Relaxed structures: I4/mmm Pt2Si(112) on I41/amd Zr9S2(110)

6 cells of Pt2Si(112) on 1 of Zr9S2(110), with [11-1] along [1-11]; the film is strained by +1.0% and −3.5% in the plane and +1.6% along its normal. The learned potential PET-MAD placed the film on the substrate, for up to three pairs of terminations. DFT then relaxed up to 6 Å on each side of the interface, with the rest of the substrate held and the rest of the film rigid, and the same atoms of each slab alone.

The interface (72 Pt, 16 S, 36 Si and 72 Zr atoms), relaxed in r2SCAN+rVV10:
196
Lattice="11.8292 0 0 -3.7353 11.2239 0 0 0 38.4" pbc="T T F"
S 5.917 0.004 6.946
Zr 0.336 4.35 6.891
Zr 7.764 6.864 6.893
S 1.934 2.4 7.108
S 6.157 8.813 7.106
Zr 5.946 4.395 7.297
Zr 2.129 6.822 7.302
S 9.96 5.609 7.496
Zr 4.362 1.848 7.699
Zr 3.733 9.38 7.697
Zr 10.1 0.097 8.303
Zr -2.015 11.127 8.298
Zr 9.568 3.206 8.492
Zr -1.479 8.015 8.501
Zr 2.93 4.471 8.7
Zr 5.166 6.748 8.694
Zr 7.169 1.092 9.02
Zr 0.926 10.136 9.021
Zr 0.514 2.455 9.472
Zr 7.582 8.768 9.466
Zr -0.064 5.602 9.574
Zr 8.166 5.626 9.577
Zr 5.699 3.804 10.103
Zr 2.403 7.421 10.106
S -0.001 -0.001 10.315
Zr 3.826 1.429 10.55
S 8.111 3.069 10.64
S -0.009 8.159 10.64
Zr 4.272 9.798 10.551
S 4.05 5.613 10.937
Zr 9.619 1.042 11.105
Zr -1.527 10.181 11.106
Zr -1.293 3.957 11.655
Zr 9.386 7.269 11.653
Zr 1.86 4.385 11.817
Zr 6.234 6.841 11.813
Zr 6.526 1.434 12.134
Zr 1.568 9.79 12.134
Zr 0.612 1.434 12.552
Zr 7.482 9.79 12.552
Zr 7.775 4.387 12.886
Zr 0.319 6.837 12.886
Zr 4.605 3.959 13.059
Zr 3.489 7.265 13.059
Zr 3.679 1.001 13.577
Zr 4.415 10.223 13.577
S -1.868 5.612 13.767
Zr 9.738 1.508 14.073
S 2.202 3.054 14.073
S 5.892 8.17 14.073
Zr -1.644 9.716 14.073
S 5.915 0 14.378
Zr -0.214 3.823 14.566
Zr 8.299 7.41 14.666
Zr 2.259 5.604 15.121
Zr 5.781 5.587 15.092
Zr 6.399 2.476 15.218
Zr 1.72 8.738 15.226
Zr 6.976 10.175 15.521
Zr 1.192 1.044 15.596
Zr -0.6 6.667 15.958
Zr 8.806 4.705 16.155
Zr 3.611 3.05 16.337
Zr 4.509 8.051 16.305
Zr 0.43 11.085 16.459
Zr 3.938 11.181 16.458
Zr 10.129 1.801 16.889
Zr -2.115 9.313 17.104
S 3.829 5.502 17.232
S 7.769 2.581 17.479
Zr 0.154 4.178 17.525
S 0.381 8.626 17.597
S -3.669 11.214 17.733
Zr 6.132 4.503 17.94
Zr 7.6 7.154 17.981
Zr 5.389 1.442 18.429
Zr 1.706 6.59 18.437
Zr 6.025 9.883 18.521
Zr 2.829 9.64 18.556
Zr 2.384 1.126 18.697
Zr -1.328 6.944 18.908
Zr 4.533 7.125 19.158
Zr -0.415 1.93 19.347
Zr 8.311 1.055 19.517
Zr 3.748 3.924 19.549
Zr 8.967 4.165 19.465
Zr 0.133 9.742 19.972
Pt -0.171 4.68 20.14
Zr -3.105 9.648 20.147
Pt 6.452 5.502 20.522
Pt 6.176 2.821 20.667
Si 8.372 6.826 20.664
Si 4.156 1.402 20.983
Pt 6.421 8.29 21.024
Pt 2.447 11.195 21.05
Pt 1.82 2.974 21.123
Si 0.534 7.035 21.054
Pt 2.527 8.428 21.065
Pt 6.407 11.023 21.147
Pt 2.467 5.652 21.248
Pt 2.139 0.215 21.489
Pt 9.918 2.701 21.627
Pt -1.591 7.842 21.639
Si 0.078 1.345 21.745
Si 4.585 6.635 21.669
Si 7.784 1.824 22.097
Si 6.209 4.264 22.719
Pt 8.161 5.861 22.936
Pt 4.26 2.677 23.118
Si 10.118 4.516 23.091
Pt 0.342 5.656 23.215
Si 2.425 9.728 23.188
Si 6.271 9.694 23.229
Si -1.506 9.757 23.229
Si 2.261 4.095 23.275
Pt 0.483 8.376 23.335
Pt 4.342 11.092 23.312
Pt 0.499 11.174 23.279
Pt 4.359 8.237 23.358
Pt 8.253 8.467 23.41
Pt 0.182 2.881 23.526
Pt -3.543 11.158 23.524
Pt 4.28 5.371 23.557
Pt 8.104 3.308 23.815
Si 4.203 1.333 25.287
Si 8.092 1.356 25.314
Pt -1.646 5.52 25.325
Si 0.347 6.947 25.349
Si 8.248 6.924 25.29
Si 0.263 1.354 25.444
Pt 2.28 2.754 25.361
Pt 6.092 2.755 25.424
Pt 2.261 5.525 25.405
Pt 6.321 5.496 25.358
Si 4.324 6.92 25.422
Pt 6.294 8.347 25.392
Pt -1.581 8.366 25.372
Pt 2.365 8.351 25.377
Pt -1.494 11.141 25.377
Pt 2.411 11.127 25.359
Pt 6.299 11.14 25.387
Pt 10.131 2.739 25.484
Pt 0.277 2.725 27.416
Pt 4.22 2.725 27.416
Pt 8.163 2.725 27.416
Si 2.272 4.143 27.43
Si 6.215 4.143 27.43
Si 10.158 4.143 27.43
Pt 0.316 5.558 27.416
Pt 4.259 5.558 27.416
Pt 8.202 5.558 27.416
Pt 0.381 8.337 27.416
Pt 4.324 8.337 27.416
Pt 8.267 8.337 27.416
Si -1.568 9.755 27.43
Si 2.376 9.755 27.43
Si 6.319 9.755 27.43
Pt -3.523 11.17 27.416
Pt 0.42 11.17 27.416
Pt 4.363 11.17 27.416
Pt 2.21 2.746 29.436
Pt 6.153 2.746 29.436
Pt 10.096 2.746 29.436
Pt -1.668 5.541 29.433
Pt 2.275 5.541 29.433
Pt 6.218 5.541 29.433
Pt -1.629 8.358 29.436
Pt 2.314 8.358 29.436
Pt 6.257 8.358 29.436
Pt -1.565 11.153 29.433
Pt 2.378 11.153 29.433
Pt 6.322 11.153 29.433
Si 0.223 1.339 29.528
Si 4.166 1.339 29.528
Si 8.109 1.339 29.528
Si 0.326 6.951 29.528
Si 4.27 6.951 29.528
Si 8.213 6.951 29.528
Pt 0.24 2.763 31.453
Pt 4.184 2.763 31.453
Pt 8.127 2.763 31.453
Si 2.23 4.146 31.547
Si 6.173 4.146 31.547
Si 10.116 4.146 31.547
Pt 0.273 5.525 31.451
Pt 4.216 5.525 31.451
Pt 8.159 5.525 31.451
Pt 0.344 8.375 31.453
Pt 4.287 8.375 31.453
Pt 8.231 8.375 31.453
Si -1.609 9.758 31.547
Si 2.334 9.758 31.547
Si 6.277 9.758 31.547
Pt -3.566 11.137 31.451
Pt 0.377 11.137 31.451
Pt 4.32 11.137 31.451

The slab of I41/amd Zr9S2(110) alone (16 S and 72 Zr atoms), relaxed in r2SCAN+rVV10:
88
Lattice="11.8292 0 0 -3.7353 11.2239 0 0 0 25.92" pbc="T T F"
Zr 0.336 4.35 6.539
Zr 7.764 6.864 6.542
S 5.917 0.004 6.595
S 1.934 2.4 6.757
S 6.157 8.813 6.754
Zr 5.946 4.395 6.945
Zr 2.129 6.822 6.951
S 9.96 5.609 7.144
Zr 4.362 1.848 7.348
Zr 3.733 9.38 7.345
Zr -2.015 11.127 7.947
Zr 10.1 0.097 7.952
Zr 9.568 3.206 8.14
Zr -1.479 8.015 8.15
Zr 2.93 4.471 8.348
Zr 5.166 6.748 8.343
Zr 7.169 1.092 8.669
Zr 0.926 10.136 8.67
Zr 0.514 2.455 9.12
Zr 7.582 8.768 9.115
Zr -0.064 5.602 9.223
Zr 8.166 5.626 9.225
Zr 5.699 3.804 9.751
Zr 2.403 7.421 9.754
S -0.001 -0.001 9.964
Zr 3.826 1.429 10.199
Zr 4.272 9.798 10.199
S 8.111 3.069 10.289
S -0.009 8.159 10.289
S 4.05 5.613 10.585
Zr 9.619 1.042 10.754
Zr -1.527 10.181 10.754
Zr -1.293 3.957 11.304
Zr 9.386 7.269 11.302
Zr 1.86 4.385 11.466
Zr 6.234 6.841 11.462
Zr 6.526 1.434 11.783
Zr 1.568 9.79 11.783
Zr 0.612 1.434 12.2
Zr 7.482 9.79 12.2
Zr 7.775 4.387 12.534
Zr 0.319 6.837 12.534
Zr 4.605 3.959 12.707
Zr 3.489 7.265 12.707
Zr 3.679 1.001 13.226
Zr 4.415 10.223 13.226
S -1.868 5.612 13.416
Zr 9.738 1.508 13.721
S 2.202 3.054 13.721
S 5.892 8.17 13.721
Zr -1.644 9.716 13.721
S 5.915 0 14.027
Zr -0.202 3.826 14.291
Zr 8.297 7.398 14.29
Zr 2.298 5.628 14.766
Zr 5.796 5.596 14.766
Zr 6.416 2.486 14.895
Zr 1.678 8.738 14.895
Zr 1.172 1.025 15.17
Zr 6.921 10.199 15.17
Zr 8.774 4.616 15.761
Zr -0.68 6.608 15.761
Zr 3.607 3.119 15.983
Zr 4.487 8.104 15.983
Zr 4.179 0 16.149
Zr 7.65 0 16.148
Zr 10.195 1.856 16.652
Zr -2.101 9.368 16.652
S 4.047 5.612 16.815
S 7.734 2.5 17.17
S 0.36 8.724 17.17
S 0 0 17.339
Zr 0.337 4.078 17.475
Zr 7.757 7.145 17.475
Zr 6.19 4.514 17.732
Zr 1.903 6.71 17.732
Zr 2.112 1.274 18.12
Zr 5.982 9.95 18.12
Zr 5.375 1.601 18.176
Zr 2.72 9.622 18.176
Zr 9.278 3.998 18.739
Zr -1.184 7.225 18.739
Zr 3.291 4.222 18.914
Zr 4.801 7.002 18.914
Zr 8.268 1.022 19.227
Zr -0.173 10.202 19.227
Zr 11.269 1.609 19.43
Zr -3.176 9.615 19.43

The strained slab of I4/mmm Pt2Si(112) alone (72 Pt and 36 Si atoms), relaxed in r2SCAN+rVV10:
108
Lattice="11.8292 0 0 -3.7353 11.2239 0 0 0 24" pbc="T T F"
Si 0.223 1.321 6.828
Si 4.166 1.321 6.828
Si 8.109 1.321 6.828
Si 0.327 6.933 6.828
Si 4.27 6.933 6.828
Si 8.213 6.933 6.828
Pt 2.21 2.683 6.966
Pt 6.153 2.683 6.966
Pt 10.097 2.683 6.966
Pt -1.66 5.571 6.965
Pt 2.283 5.571 6.965
Pt 6.226 5.571 6.965
Pt -1.629 8.295 6.966
Pt 2.314 8.294 6.967
Pt 6.257 8.295 6.967
Pt -1.556 11.183 6.965
Pt 2.387 11.183 6.965
Pt 6.33 11.183 6.965
Si 2.246 4.128 8.891
Si 6.189 4.128 8.892
Si 10.132 4.128 8.891
Si -1.593 9.74 8.892
Si 2.35 9.74 8.891
Si 6.293 9.74 8.891
Pt 0.25 2.719 8.958
Pt 4.193 2.719 8.958
Pt 8.136 2.719 8.958
Pt 0.299 5.536 8.957
Pt 4.242 5.536 8.957
Pt 8.185 5.536 8.957
Pt 0.354 8.331 8.958
Pt 4.297 8.331 8.958
Pt 8.24 8.331 8.958
Pt -3.54 11.148 8.957
Pt 0.403 11.148 8.957
Pt 4.346 11.148 8.957
Si 0.22 1.321 10.963
Si 4.163 1.321 10.963
Si 8.106 1.321 10.963
Pt 2.212 2.738 10.978
Pt 6.155 2.738 10.978
Pt 10.098 2.738 10.978
Pt -1.667 5.517 10.978
Pt 2.276 5.517 10.978
Pt 6.219 5.517 10.978
Si 0.324 6.933 10.963
Si 4.267 6.933 10.963
Si 8.21 6.933 10.963
Pt -1.627 8.35 10.978
Pt 2.316 8.35 10.978
Pt 6.259 8.35 10.978
Pt -1.563 11.129 10.978
Pt 2.38 11.129 10.978
Pt 6.323 11.129 10.978
Pt 0.251 2.71 13.013
Pt 4.194 2.71 13.013
Pt 8.137 2.71 13.013
Si 2.245 4.128 13.027
Si 6.188 4.128 13.027
Si 10.132 4.128 13.027
Pt 0.29 5.543 13.013
Pt 4.233 5.543 13.013
Pt 8.176 5.543 13.013
Pt 0.354 8.322 13.013
Pt 4.298 8.322 13.013
Pt 8.241 8.322 13.013
Si -1.594 9.74 13.027
Si 2.349 9.74 13.027
Si 6.292 9.74 13.027
Pt -3.549 11.155 13.013
Pt 0.394 11.155 13.013
Pt 4.337 11.155 13.013
Pt 2.184 2.731 15.033
Pt 6.127 2.731 15.033
Pt 10.07 2.731 15.033
Pt -1.695 5.526 15.03
Pt 2.248 5.526 15.03
Pt 6.191 5.526 15.03
Pt -1.655 8.343 15.033
Pt 2.288 8.343 15.033
Pt 6.231 8.343 15.033
Pt -1.591 11.138 15.03
Pt 2.352 11.138 15.03
Pt 6.295 11.138 15.03
Si 0.196 1.324 15.125
Si 4.139 1.324 15.125
Si 8.082 1.324 15.125
Si 0.3 6.936 15.125
Si 4.243 6.936 15.125
Si 8.186 6.936 15.125
Pt 0.247 5.51 17.048
Pt 4.19 5.51 17.048
Pt 8.133 5.51 17.048
Pt -3.592 11.122 17.048
Pt 0.351 11.122 17.048
Pt 4.294 11.122 17.048
Pt 0.214 2.748 17.05
Pt 4.157 2.748 17.05
Pt 8.1 2.748 17.05
Si 2.204 4.131 17.144
Si 6.147 4.131 17.144
Si 10.09 4.131 17.144
Pt 0.318 8.36 17.05
Pt 4.261 8.36 17.05
Pt 8.204 8.36 17.05
Si -1.635 9.743 17.144
Si 2.308 9.743 17.144
Si 6.251 9.743 17.144

The interface (72 Pt, 16 S, 36 Si and 72 Zr atoms), relaxed in r2SCAN+rVV10:
196
Lattice="11.8292 0 0 -3.7353 11.2239 0 0 0 38.4" pbc="T T F"
Zr 2.872 4.545 6.553
Zr 5.222 6.684 6.551
Zr 0.788 2.506 7.327
Zr 8.146 5.54 7.321
Zr -0.047 5.678 7.318
Zr 7.303 8.73 7.325
Zr 5.793 3.939 7.779
Zr 2.309 7.286 7.785
S 0.005 -0.001 7.921
Zr 3.639 1.947 8.186
S 8.169 2.98 8.182
S -0.072 8.242 8.174
Zr 4.461 9.274 8.173
Zr 9.534 0.797 8.643
Zr -1.434 10.416 8.646
S 4.053 5.616 8.652
Zr -1.298 3.957 9.209
Zr 9.39 7.268 9.209
Zr 1.816 4.461 9.485
Zr 6.284 6.768 9.486
Zr 6.487 1.483 9.694
Zr 1.616 9.741 9.688
Zr 0.614 1.478 10.12
Zr 7.481 9.748 10.123
Zr 7.782 4.333 10.503
Zr 0.309 6.9 10.503
Zr 4.61 3.928 10.667
Zr 3.484 7.295 10.67
Zr 3.673 0.988 11.097
Zr 4.422 10.231 11.095
S -1.867 5.613 11.347
Zr 9.727 1.482 11.577
Zr -1.633 9.743 11.575
S 2.198 3.037 11.701
S 5.897 8.187 11.701
S 2.178 11.22 11.907
Zr -0.212 3.807 12.149
Zr 8.306 7.417 12.149
Zr 2.303 5.62 12.667
Zr 5.791 5.604 12.667
Zr 6.386 2.462 12.84
Zr 1.708 8.762 12.84
Zr 1.167 1.033 13.174
Zr 6.926 10.191 13.174
Zr 8.794 4.579 13.592
Zr -0.7 6.645 13.592
Zr 3.575 3.15 13.926
Zr 4.519 8.073 13.926
Zr 4.17 0.007 14.099
Zr 3.924 11.216 14.099
Zr 10.184 1.847 14.504
Zr -2.069 9.399 14.618
S 4.17 5.626 14.815
S 7.702 2.564 15.063
S 0.368 8.649 15.088
Zr 7.953 7.116 15.297
S 8.079 11.217 15.327
Zr 0.489 4.062 15.375
Zr 1.948 6.658 15.676
Zr 6.377 4.638 15.877
Zr 2.188 1.285 16.1
Zr 5.292 1.701 16.189
Zr 2.702 9.569 16.23
Zr 5.917 9.981 16.155
Zr 9.374 4.191 16.351
Zr 3.622 4.086 16.94
Zr -1.053 7.225 16.891
Zr 4.719 6.989 17.103
Zr -0.151 10.218 17.116
Zr 8.088 1.13 17.163
Zr 11.153 1.642 17.296
Zr -3.173 9.567 17.458
S 1.404 3.098 17.938
S 5.784 0.069 18.169
S -1.483 5.19 18.327
S 6.355 8.608 18.363
Zr 7.981 6.529 18.683
Zr 3.618 1.506 19.024
Zr 2.341 5.728 19.008
Zr 1.37 8.751 19.181
Zr 9.068 3.114 19.29
Zr 6.291 11.153 19.286
Zr 5.675 4.382 19.715
Zr -1.895 9.986 20.148
Zr 4.517 8.029 20.159
Zr 7.059 0.672 20.299
Zr 0.336 2.443 20.26
Zr -0.744 6.289 20.334
Si 3.125 3.473 20.988
Si 8.342 5.26 21.141
Si 1.9 7.139 21.41
Si 0.591 10.952 21.418
Si 9.591 1.56 21.546
Pt 4.99 2.079 21.6
Pt 3.87 5.681 21.615
Pt 6.45 6.654 21.597
Pt 9.086 7.626 21.648
Si 7.149 8.979 21.629
Pt 11.612 0.075 21.684
Pt 2.348 1.136 21.653
Pt 7.542 3.049 21.673
Pt 1.188 4.757 21.66
Pt -0.089 8.622 21.708
Pt 2.563 9.535 21.666
Pt 5.192 10.347 21.732
Pt 10.299 3.922 21.756
Pt 3.157 7.606 23.647
Pt 5.624 0.175 23.663
Si 1.067 0.617 23.722
Pt 8.302 1.083 23.668
Pt 10.921 1.996 23.692
Si 6.329 2.507 23.714
Pt 1.775 2.937 23.714
Pt 4.378 3.872 23.686
Si -0.158 4.353 23.729
Pt 7.094 4.847 23.704
Pt 9.697 5.773 23.711
Si 5.125 6.186 23.676
Pt 0.562 6.677 23.656
Si -1.421 8.077 23.701
Pt 5.832 8.511 23.725
Pt 8.453 9.476 23.732
Si 3.85 9.956 23.744
Pt -0.712 10.455 23.695
Pt 11.58 0.133 25.741
Pt 2.386 1.077 25.747
Si 9.623 1.538 25.718
Pt 5.04 2.003 25.738
Pt 7.674 2.942 25.73
Si 3.093 3.417 25.715
Pt 10.337 3.873 25.737
Pt 1.143 4.827 25.742
Si 8.387 5.282 25.723
Pt 3.802 5.753 25.721
Pt 6.43 6.681 25.747
Si 1.852 7.153 25.706
Pt -0.104 8.554 25.721
Si 7.138 9.013 25.742
Pt 2.546 9.486 25.727
Pt 5.183 10.429 25.737
Si 0.6 10.895 25.716
Pt 9.097 7.614 25.75
Pt 5.647 0.136 27.769
Si 1.07 0.606 27.783
Pt 8.322 1.068 27.77
Pt 10.939 2.007 27.769
Si 6.362 2.477 27.783
Pt 1.785 2.939 27.77
Pt 4.402 3.878 27.769
Si -0.175 4.347 27.783
Pt 7.077 4.809 27.77
Pt 9.694 5.748 27.769
Si 5.117 6.218 27.783
Pt 0.54 6.68 27.77
Pt 3.157 7.619 27.769
Si -1.42 8.089 27.783
Pt 5.832 8.551 27.77
Pt 8.449 9.49 27.769
Si 3.872 9.959 27.783
Pt -0.705 10.421 27.77
Pt 11.593 0.107 29.79
Pt 2.396 1.05 29.786
Pt 5.056 1.977 29.79
Pt 7.688 2.921 29.786
Pt 10.348 3.848 29.79
Pt 1.15 4.792 29.786
Pt 3.81 5.719 29.79
Pt 6.442 6.662 29.786
Pt 9.102 7.589 29.79
Pt -0.095 8.533 29.786
Pt 2.565 9.46 29.79
Pt 5.197 10.404 29.786
Si 9.64 1.518 29.882
Si 3.103 3.388 29.882
Si 8.395 5.259 29.882
Si 1.858 7.13 29.882
Si 7.15 9 29.882
Si 0.613 10.871 29.882
Pt 5.694 0.114 31.806
Pt 8.304 1.017 31.804
Pt 10.986 1.985 31.806
Pt 1.767 2.888 31.804
Pt 4.449 3.855 31.806
Pt 7.059 4.758 31.804
Pt 9.741 5.726 31.806
Pt 0.522 6.629 31.804
Pt 3.204 7.597 31.806
Pt 5.814 8.5 31.804
Pt 8.496 9.467 31.806
Pt -0.723 10.37 31.804
Si 1.086 0.568 31.9
Si 6.378 2.438 31.9
Si -0.159 4.309 31.9
Si 5.133 6.18 31.9
Si -1.404 8.05 31.9
Si 3.888 9.921 31.9

The slab of I41/amd Zr9S2(110) alone (16 S and 72 Zr atoms), relaxed in r2SCAN+rVV10:
88
Lattice="11.8292 0 0 -3.7353 11.2239 0 0 0 26.88" pbc="T T F"
Zr 2.872 4.545 6.61
Zr 5.222 6.684 6.608
Zr 0.788 2.506 7.384
Zr 8.146 5.54 7.378
Zr -0.047 5.678 7.375
Zr 7.303 8.73 7.382
Zr 5.793 3.939 7.836
Zr 2.309 7.286 7.842
S 0.005 -0.001 7.978
Zr 3.639 1.947 8.243
S 8.169 2.98 8.239
S -0.072 8.242 8.231
Zr 4.461 9.274 8.23
Zr 9.534 0.797 8.7
S 4.053 5.616 8.709
Zr -1.434 10.416 8.703
Zr -1.298 3.957 9.266
Zr 9.39 7.268 9.266
Zr 1.816 4.461 9.542
Zr 6.284 6.768 9.543
Zr 1.616 9.741 9.745
Zr 6.487 1.483 9.751
Zr 0.614 1.478 10.177
Zr 7.481 9.748 10.18
Zr 7.782 4.333 10.56
Zr 0.309 6.9 10.56
Zr 4.61 3.928 10.724
Zr 3.484 7.295 10.727
Zr 3.673 0.988 11.154
Zr 4.422 10.231 11.152
S -1.867 5.613 11.404
Zr 9.727 1.482 11.634
Zr -1.633 9.743 11.632
S 2.198 3.037 11.758
S 5.897 8.187 11.758
S 2.178 11.22 11.964
Zr -0.212 3.807 12.206
Zr 8.306 7.417 12.206
Zr 2.303 5.62 12.724
Zr 5.791 5.604 12.724
Zr 6.386 2.462 12.897
Zr 1.708 8.762 12.897
Zr 1.167 1.033 13.231
Zr 6.926 10.191 13.231
Zr 8.794 4.579 13.649
Zr -0.7 6.645 13.649
Zr 3.575 3.15 13.983
Zr 4.519 8.073 13.983
Zr 4.17 0.007 14.156
Zr 3.924 11.216 14.156
Zr 10.17 1.799 14.633
Zr -2.075 9.425 14.632
S 4.047 5.612 14.909
S 7.762 2.591 15.142
S 0.332 8.633 15.143
Zr 0.243 4.105 15.217
Zr 7.851 7.119 15.218
S 0 -0.001 15.459
Zr 6.283 4.639 15.766
Zr 1.812 6.584 15.764
Zr 5.343 1.691 16.153
Zr 2.752 9.531 16.155
Zr 2.198 1.268 16.301
Zr 5.896 9.955 16.301
Zr 9.362 4.166 16.703
Zr -1.267 7.057 16.703
Zr 3.512 4.131 17.161
Zr 4.582 7.093 17.16
Zr 8.154 1.136 17.317
Zr -0.059 10.087 17.318
Zr -0.551 1.655 17.567
Zr -3.184 9.569 17.567
S 5.915 0.001 18.132
Zr 0.409 4.778 18.189
Zr 7.685 6.446 18.188
S 1.805 2.614 18.6
S 6.29 8.61 18.6
Zr 6.28 3.743 18.728
Zr 1.813 7.481 18.726
S -1.868 5.611 18.937
Zr 4.205 1.706 19.087
Zr 3.89 9.518 19.087
Zr 1.832 0.092 19.495
Zr 9.193 3.041 19.459
Zr -1.102 8.182 19.46
Zr 6.263 11.132 19.496
Zr 7.12 1.005 20.278
Zr 0.978 10.215 20.276

The interface (72 Pt, 16 S, 36 Si and 72 Zr atoms), relaxed in r2SCAN+rVV10:
196
Lattice="11.8292 0 0 -3.7353 11.2239 0 0 0 38.4" pbc="T T F"
Zr 10.127 0.195 6.798
Zr -2.023 11.031 6.798
Zr 9.738 3.088 6.964
Zr -1.637 8.139 6.959
Zr 2.969 4.521 7.294
Zr 5.12 6.718 7.3
Zr 7.193 1.231 7.497
Zr 0.889 9.996 7.489
Zr 0.535 2.426 8.048
Zr -0.156 5.579 8.017
Zr 8.25 5.641 8.02
Zr 7.568 8.802 8.042
Zr 5.785 3.94 8.537
Zr 2.307 7.283 8.532
Zr 3.834 1.518 8.73
Zr 4.268 9.699 8.735
S 0.003 0.002 8.814
S 8.183 3.123 9.029
S -0.087 8.107 9.03
S 4.048 5.616 9.398
Zr 9.573 0.997 9.545
Zr -1.478 10.228 9.552
Zr -1.302 3.965 10.059
Zr 9.397 7.26 10.057
Zr 1.829 4.419 10.188
Zr 6.271 6.801 10.189
Zr 6.515 1.472 10.47
Zr 1.584 9.751 10.464
Zr 0.643 1.442 10.972
Zr 7.448 9.781 10.968
Zr 7.757 4.375 11.308
Zr 0.337 6.85 11.308
Zr 4.615 3.941 11.431
Zr 3.478 7.285 11.429
Zr 3.679 1.001 11.966
Zr 4.415 10.223 11.966
S -1.868 5.612 12.156
Zr 9.738 1.508 12.461
S 2.202 3.054 12.461
S 5.892 8.17 12.461
Zr -1.644 9.716 12.461
S 5.915 0 12.767
Zr -0.212 3.807 12.957
Zr 8.306 7.417 12.957
Zr 2.303 5.62 13.475
Zr 5.791 5.604 13.475
Zr 6.386 2.462 13.648
Zr 1.708 8.762 13.648
Zr 1.167 1.033 13.982
Zr 6.926 10.191 13.982
Zr 8.794 4.579 14.4
Zr -0.7 6.645 14.4
Zr 4.46 8.078 14.616
Zr 7.655 0.038 14.793
Zr 3.574 3.132 14.793
Zr 0.414 11.186 14.873
Zr 10.223 1.867 15.465
S 4.098 5.604 15.471
Zr -2.118 9.329 15.539
S 7.776 2.687 15.894
S 0.302 8.57 15.984
Zr 7.653 7.225 16.101
S -3.713 11.214 16.229
Zr 1.8 6.509 16.315
Zr 0.183 4.107 16.409
Zr 6.224 4.568 16.73
Zr 5.899 10.013 16.749
Zr 2.763 9.508 16.8
Zr 2.211 1.094 16.925
Zr 5.335 1.655 16.942
Zr 4.491 7.202 17.541
Zr 8.124 0.979 17.733
Zr -1.251 6.867 17.738
Zr 9.315 3.749 17.931
Zr 0.066 10.076 18.076
S 8.06 5.864 18.243
S 1.384 2.852 18.399
Zr 11.161 1.318 18.538
S 6.495 8.392 18.515
Zr 3.56 4.127 18.578
Zr -3.021 9.584 18.584
S 2.284 11.188 18.777
Zr 1.982 7.249 19.126
Zr 4.437 9.821 19.758
Zr 5.932 6.202 19.899
Zr 6.614 2.561 19.963
Zr 0.38 4.519 19.97
Pt -0.606 8.419 19.995
Zr 1.929 0.726 20.269
Pt 9.14 1.339 20.265
Si 2.972 5.423 21.002
Si 9.507 3.495 21.272
Pt 6.336 0.147 21.361
Si 4.246 1.535 21.404
Pt -0.247 2.179 21.387
Pt 4.896 4 21.432
Pt -1.647 5.841 21.376
Pt 3.596 7.731 21.398
Si 1.456 9.159 21.428
Pt -2.955 9.564 21.38
Si 6.933 11.007 21.36
Pt 7.552 4.857 21.528
Si 8.237 7.224 21.46
Pt 6.236 8.601 21.529
Pt 2.344 3.139 21.574
Pt 0.975 6.706 21.645
Si -1.54 10.074 23.285
Pt 0.192 0.215 23.443
Si 7.461 0.673 23.377
Pt 2.884 1.106 23.436
Pt 8.191 2.938 23.415
Pt 5.657 10.542 23.445
Pt 5.492 2.081 23.45
Si 0.93 2.559 23.479
Pt -1.075 3.941 23.464
Si 6.199 4.403 23.497
Pt 4.202 5.841 23.462
Si -0.418 6.272 23.523
Pt 6.899 6.742 23.541
Pt -2.32 7.731 23.48
Si 4.939 8.169 23.494
Pt 0.332 8.668 23.507
Pt 2.978 9.56 23.46
Pt 1.598 4.898 23.575
Pt 6.134 0.228 25.487
Pt 8.748 1.143 25.504
Si 4.172 1.617 25.488
Pt -0.412 2.077 25.503
Pt 2.219 3.013 25.532
Si 9.441 3.468 25.478
Pt 4.874 3.959 25.517
Pt 7.5 4.885 25.531
Si 2.921 5.365 25.517
Pt -1.684 5.818 25.526
Pt 0.95 6.783 25.541
Si 8.209 7.25 25.525
Pt 3.614 7.705 25.517
Pt 6.249 8.641 25.532
Si 1.667 9.127 25.505
Pt -2.89 9.584 25.487
Pt -0.29 10.523 25.509
Si 6.973 10.964 25.482
Pt 0.178 0.222 27.549
Pt 2.853 1.154 27.549
Pt 5.47 2.093 27.549
Pt 8.145 3.025 27.549
Pt -1.067 3.963 27.549
Pt 1.608 4.895 27.549
Pt 4.225 5.834 27.549
Pt 6.9 6.766 27.549
Pt -2.312 7.705 27.549
Pt 0.363 8.637 27.549
Pt 2.98 9.575 27.549
Pt 5.655 10.507 27.549
Si 7.43 0.692 27.563
Si 0.893 2.562 27.563
Si 6.185 4.433 27.563
Si -0.352 6.304 27.563
Si 4.94 8.174 27.563
Si -1.597 10.045 27.563
Pt 6.123 0.192 29.57
Pt 8.755 1.136 29.566
Pt -0.414 2.063 29.57
Pt 2.218 3.007 29.566
Pt 4.878 3.934 29.57
Pt 7.51 4.877 29.566
Pt -1.659 5.804 29.57
Pt 0.973 6.748 29.566
Pt 3.633 7.675 29.57
Pt 6.265 8.619 29.566
Pt -2.904 9.546 29.57
Pt -0.272 10.489 29.566
Si 4.171 1.603 29.661
Si 9.463 3.474 29.661
Si 2.926 5.345 29.661
Si 8.218 7.215 29.661
Si 1.681 9.086 29.661
Si 6.973 10.957 29.661
Pt 0.225 0.2 31.586
Pt 2.835 1.103 31.584
Pt 5.517 2.07 31.586
Pt 8.127 2.973 31.584
Pt -1.02 3.941 31.586
Pt 1.59 4.844 31.584
Pt 4.272 5.812 31.586
Pt 6.882 6.715 31.584
Pt -2.265 7.682 31.586
Pt 0.345 8.585 31.584
Pt 3.027 9.553 31.586
Pt 5.637 10.456 31.584
Si 7.446 0.654 31.68
Si 0.909 2.524 31.68
Si 6.201 4.395 31.68
Si -0.336 6.265 31.68
Si 4.956 8.136 31.68
Si -1.581 10.007 31.68
